Relaxed structures from a DFT study of Ga on Si's site next to interstitial O in SiC (P63mc); 4H polytype

They can include metastable forms, forms that only their symmetry keeps from distorting, and reference structures, such as a clean host or a free molecule. Many lattices were held, and may come from another functional. Learned potentials proposed many of the starting structures, and made any amorphous part.

A supercell with the defect (48 C, 1 Ga, 1 O and 47 Si atoms, charge +1), relaxed in r2SCAN:
97
Lattice="9.2337 5.3311 0 -9.2337 5.3311 0 0 5.3311 10.0772" pbc="T T T"
Si -1.506 2.654 0.007
Si 0.006 5.327 0.002
Si 1.508 7.983 0.006
Si 4.617 7.971 0.005
Si -0.004 10.659 0.002
Ga 4.619 2.985 0.053
Si -6.315 5.201 0.142
Si -2.916 5.205 0.143
C -1.528 2.653 1.895
C 1.542 2.656 1.886
C 0.002 5.319 1.893
C 3.078 5.321 1.876
C 6.155 5.321 1.876
C -1.542 7.987 1.886
C 1.528 7.984 1.894
C 4.617 7.99 1.888
C -0.002 10.65 1.893
C -6.198 5.294 1.978
C -3.034 5.294 1.979
C -4.618 7.943 1.983
Si 0.007 1.762 2.525
Si -4.616 4.429 2.538
Si 1.542 4.433 2.513
Si 4.617 4.437 2.525
Si -6.174 7.094 2.547
Si -3.058 7.095 2.547
Si -0.006 7.094 2.524
Si 3.072 7.098 2.51
Si 6.163 7.097 2.51
Si -1.541 9.764 2.513
Si -1.5 4.411 2.572
Si 1.503 9.742 2.572
C -1.524 4.433 4.445
C 1.534 4.44 4.404
C -6.165 7.112 4.429
C -3.067 7.113 4.429
C -0.003 7.102 4.415
C 3.076 7.113 4.397
C 6.16 7.113 4.397
C -4.616 9.775 4.409
C -1.532 9.771 4.404
C 1.526 9.764 4.444
C 4.618 9.807 4.4
C 0.005 12.433 4.416
Si -3.068 5.343 5.039
Si 0.006 5.333 5.05
Si 3.064 5.328 4.997
Si -7.699 8 5.042
Si -4.616 7.997 5.037
Si -1.534 8.001 5.042
Si 1.531 7.988 5.042
Si 4.618 8.042 4.964
Si 7.703 7.988 5.042
Si -3.064 10.659 4.997
Si -0.005 10.664 5.05
Si 3.069 10.674 5.039
C 4.616 8.089 6.817
C 0.009 5.343 6.936
C -4.617 8.009 6.929
C -1.538 8.018 6.927
C 1.533 7.997 6.923
C -6.154 10.673 6.896
C -3.081 10.674 6.897
C -0.01 10.674 6.935
C 3.07 10.691 6.914
C 6.163 10.691 6.914
C -1.534 13.328 6.923
C 1.537 13.348 6.927
Si -4.618 11.638 7.213
Si -6.153 8.894 7.548
Si -3.083 8.895 7.547
Si 3.054 8.922 7.524
Si 6.178 8.922 7.524
Si 4.616 11.561 7.549
Si -1.531 6.242 7.551
Si 1.548 6.231 7.559
Si -0.001 8.897 7.559
Si -1.55 11.562 7.558
Si 1.529 11.572 7.551
Si -0.001 14.228 7.559
O -4.621 12.017 8.864
C -1.511 6.246 9.447
C 2.961 8.968 9.391
C 6.273 8.968 9.389
C 4.618 11.546 9.445
C 1.511 11.575 9.447
C 1.558 6.215 9.462
C -6.167 8.839 9.453
C -3.07 8.843 9.454
C -0.006 8.889 9.454
C -1.557 11.547 9.461
C 0.006 14.221 9.453
C -4.616 11.114 9.809
Si 1.537 8.008 10.073
Si 3.045 10.694 10.057
Si 6.192 10.695 10.056
Si -1.536 13.34 10.072

A supercell with the defect (48 C, 1 Ga, 1 O and 47 Si atoms, charge +1), relaxed in HSE06:
97
Lattice="9.2337 5.3311 0 -9.2337 5.3311 0 0 5.3311 10.0772" pbc="T T T"
Si -1.508 2.654 0.006
Si 0.006 5.327 0.001
Si 9.229 5.328 0.002
Si 1.509 7.983 0.005
Si 4.617 7.972 0.005
Ga 4.618 3.002 0.061
Si -6.323 5.197 0.146
Si -2.908 5.201 0.147
C -1.529 2.654 1.894
C 1.542 2.657 1.886
C 0.001 5.32 1.892
C 3.079 5.321 1.876
C 6.155 5.32 1.876
C -1.542 7.988 1.886
C 1.529 7.985 1.894
C 4.617 7.991 1.889
C -0.001 10.651 1.893
C -6.198 5.295 1.978
C -3.034 5.295 1.98
C -4.617 7.942 1.981
Si 0.007 1.763 2.524
Si -4.616 4.429 2.538
Si 1.541 4.433 2.513
Si 4.617 4.436 2.528
Si -6.174 7.096 2.549
Si -3.058 7.096 2.549
Si -0.005 7.094 2.524
Si 3.072 7.098 2.51
Si 6.163 7.098 2.51
Si -1.54 9.764 2.513
Si -1.5 4.411 2.573
Si 1.503 9.742 2.573
C -1.524 4.433 4.446
C 1.534 4.439 4.404
C -6.165 7.113 4.43
C -3.066 7.113 4.43
C -0.003 7.102 4.415
C 3.077 7.113 4.398
C 6.16 7.113 4.398
C -4.616 9.776 4.411
C -1.531 9.77 4.404
C 1.526 9.763 4.445
C 4.618 9.808 4.4
C 0.005 12.433 4.415
Si -3.068 5.343 5.039
Si 0.006 5.333 5.049
Si 3.064 5.328 4.996
Si -7.699 8 5.042
Si -4.616 7.996 5.037
Si -1.534 8 5.042
Si 1.531 7.988 5.041
Si 4.618 8.043 4.964
Si 7.703 7.988 5.042
Si -3.063 10.659 4.996
Si -0.005 10.663 5.049
Si 3.069 10.674 5.038
C 4.616 8.088 6.819
C 0.009 5.342 6.936
C -4.617 8.009 6.93
C -1.538 8.018 6.927
C 1.532 7.997 6.924
C -6.156 10.673 6.895
C -3.079 10.673 6.895
C -0.01 10.674 6.935
C 3.07 10.691 6.915
C 6.163 10.691 6.915
C -1.533 13.328 6.923
C 1.537 13.348 6.927
Si -4.618 11.636 7.204
Si -6.154 8.893 7.548
Si -3.082 8.894 7.547
Si 3.054 8.922 7.524
Si 6.178 8.922 7.524
Si 4.616 11.561 7.549
Si -1.531 6.241 7.551
Si 1.547 6.23 7.558
Si -0.001 8.897 7.559
Si -1.548 11.561 7.557
Si 1.529 11.572 7.551
Si -0.001 14.228 7.559
O -4.618 11.996 8.866
C -1.511 6.246 9.447
C 2.962 8.968 9.39
C 6.272 8.968 9.388
C 4.617 11.547 9.445
C 1.51 11.576 9.446
C 1.557 6.216 9.462
C -6.167 8.841 9.453
C -3.07 8.845 9.454
C -0.008 8.89 9.454
C -1.556 11.548 9.461
C 0.007 14.222 9.453
C -4.616 11.11 9.802
Si 1.536 8.009 10.073
Si 3.043 10.696 10.055
Si 6.193 10.697 10.055
Si -1.535 13.341 10.072

A supercell with the defect (48 C, 1 Ga, 1 O and 47 Si atoms, charge +1), relaxed in PBEsol:
97
Lattice="9.2337 5.3311 0 -9.2337 5.3311 0 0 5.3311 10.0772" pbc="T T T"
Si -1.506 2.656 0.007
Si 0.006 5.327 0.001
Si 1.508 7.984 0.006
Si 4.617 7.973 0.004
Si -0.003 10.66 0.002
Ga 4.62 2.988 0.058
Si -6.315 5.202 0.142
Si -2.915 5.208 0.144
C -1.528 2.652 1.895
C 1.541 2.655 1.886
C 0.002 5.318 1.892
C 3.079 5.32 1.876
C 6.155 5.32 1.876
C -1.541 7.986 1.885
C 1.529 7.983 1.894
C 4.617 7.99 1.889
C -0.001 10.649 1.892
C -6.199 5.293 1.982
C -3.033 5.293 1.984
C -4.618 7.941 1.983
Si 0.007 1.761 2.525
Si -4.616 4.429 2.535
Si 1.542 4.432 2.512
Si 4.617 4.437 2.524
Si -6.176 7.092 2.547
Si -3.057 7.093 2.548
Si -0.006 7.093 2.524
Si 3.072 7.097 2.51
Si 6.163 7.097 2.51
Si -1.541 9.763 2.513
Si -1.498 4.409 2.574
Si 1.501 9.74 2.573
C -1.523 4.432 4.448
C 1.533 4.439 4.403
C -6.165 7.113 4.429
C -3.066 7.113 4.43
C -0.003 7.101 4.415
C 3.077 7.112 4.398
C 6.16 7.112 4.397
C -4.616 9.774 4.41
C -1.531 9.77 4.403
C 1.526 9.762 4.446
C 4.618 9.81 4.399
C 0.006 12.433 4.415
Si -3.067 5.342 5.039
Si 3.064 5.328 4.996
Si -7.699 8 5.042
Si -4.616 7.996 5.037
Si -1.533 8.001 5.043
Si 1.532 7.987 5.042
Si 4.618 8.043 4.96
Si 7.703 7.987 5.043
Si -3.063 10.658 4.997
Si 3.068 10.673 5.038
Si 0.007 5.333 5.051
Si -0.005 10.663 5.051
C 4.616 8.094 6.815
C 0.009 5.343 6.936
C -4.617 8.008 6.929
C -1.538 8.018 6.927
C 1.533 7.996 6.924
C -6.157 10.67 6.897
C -3.079 10.671 6.897
C -0.01 10.674 6.936
C 3.07 10.692 6.915
C 6.163 10.692 6.915
C -1.534 13.328 6.924
C 1.536 13.349 6.927
Si -4.619 11.638 7.203
Si -6.153 8.893 7.548
Si -3.083 8.895 7.548
Si 3.055 8.921 7.524
Si 6.176 8.921 7.524
Si 4.616 11.561 7.549
Si -1.531 6.242 7.551
Si 1.547 6.23 7.559
Si -0.001 8.897 7.56
Si -1.55 11.562 7.559
Si 1.529 11.573 7.551
Si -0.002 14.228 7.559
O -4.621 12.032 8.862
C -1.511 6.247 9.446
C 2.965 8.966 9.393
C 6.271 8.966 9.391
C 4.618 11.545 9.445
C 1.51 11.575 9.446
C 1.557 6.216 9.461
C -6.167 8.837 9.452
C -3.071 8.843 9.452
C -0.005 8.89 9.454
C -1.554 11.548 9.46
C 0.005 14.222 9.452
C -4.615 11.127 9.812
Si 1.537 8.006 10.073
Si 3.045 10.695 10.057
Si 6.192 10.696 10.056
Si -1.535 13.338 10.072

A supercell with the defect (48 C, 1 Ga, 1 O and 47 Si atoms, charge +1), relaxed in RPBE:
97
Lattice="9.2337 5.3311 0 -9.2337 5.3311 0 0 5.3311 10.0772" pbc="T T T"
Si -1.506 2.657 0.007
Si 0.005 5.327 0.001
Si 1.508 7.985 0.006
Si 4.617 7.972 0.004
Si -0.003 10.66 0.001
Ga 4.62 2.996 0.066
Si -6.318 5.2 0.144
Si -2.912 5.206 0.146
C -1.528 2.653 1.895
C 1.541 2.655 1.886
C 0.002 5.319 1.892
C 3.079 5.32 1.876
C 6.155 5.32 1.876
C -1.541 7.986 1.885
C 1.529 7.984 1.894
C 4.617 7.991 1.888
C -0.001 10.65 1.892
C -6.2 5.294 1.984
C -3.033 5.294 1.985
C -4.618 7.941 1.994
Si 0.007 1.761 2.524
Si -4.616 4.429 2.537
Si 1.542 4.432 2.512
Si 4.617 4.438 2.528
Si -6.177 7.092 2.55
Si -0.006 7.093 2.524
Si 3.072 7.097 2.509
Si 6.163 7.097 2.509
Si -1.54 9.763 2.512
Si -1.498 4.409 2.574
Si -3.056 7.093 2.55
Si 1.501 9.74 2.574
C -1.523 4.432 4.448
C 1.533 4.439 4.402
C -6.166 7.113 4.431
C -3.066 7.113 4.431
C -0.003 7.101 4.415
C 3.076 7.112 4.397
C 6.16 7.112 4.397
C -4.616 9.775 4.411
C -1.53 9.77 4.403
C 1.526 9.762 4.446
C 4.618 9.81 4.399
C 0.006 12.432 4.415
Si -3.067 5.343 5.039
Si 3.063 5.328 4.995
Si -7.7 8 5.043
Si -4.616 7.996 5.037
Si -1.533 8.001 5.043
Si 1.531 7.987 5.042
Si 4.618 8.043 4.959
Si 7.703 7.987 5.042
Si -3.062 10.659 4.996
Si 3.068 10.673 5.039
Si 0.007 5.332 5.05
Si -0.005 10.663 5.05
C 4.616 8.094 6.814
C 0.009 5.343 6.936
C -4.617 8.009 6.929
C -1.537 8.018 6.927
C 1.532 7.996 6.924
C -6.159 10.669 6.894
C -3.077 10.67 6.895
C -0.01 10.674 6.936
C 3.07 10.692 6.915
C 6.163 10.692 6.915
C -1.534 13.327 6.923
C 1.536 13.349 6.927
Si -4.619 11.635 7.196
Si -6.154 8.893 7.547
Si -3.082 8.894 7.547
Si 3.055 8.921 7.522
Si 6.177 8.921 7.522
Si 4.616 11.561 7.549
Si -1.531 6.242 7.551
Si 1.547 6.23 7.559
Si 0 8.897 7.56
Si -1.549 11.561 7.558
Si 1.529 11.573 7.551
Si -0.002 14.228 7.559
O -4.622 12.02 8.858
C -1.51 6.248 9.446
C 2.958 8.969 9.39
C 6.277 8.969 9.388
C 4.618 11.546 9.445
C 1.51 11.576 9.446
C 1.557 6.216 9.46
C -6.167 8.838 9.451
C -3.07 8.843 9.451
C -0.006 8.891 9.453
C -1.555 11.548 9.459
C 0.006 14.223 9.452
C -4.615 11.116 9.815
Si 1.535 8.007 10.073
Si 3.043 10.697 10.056
Si 6.193 10.697 10.055
Si -1.533 13.339 10.072
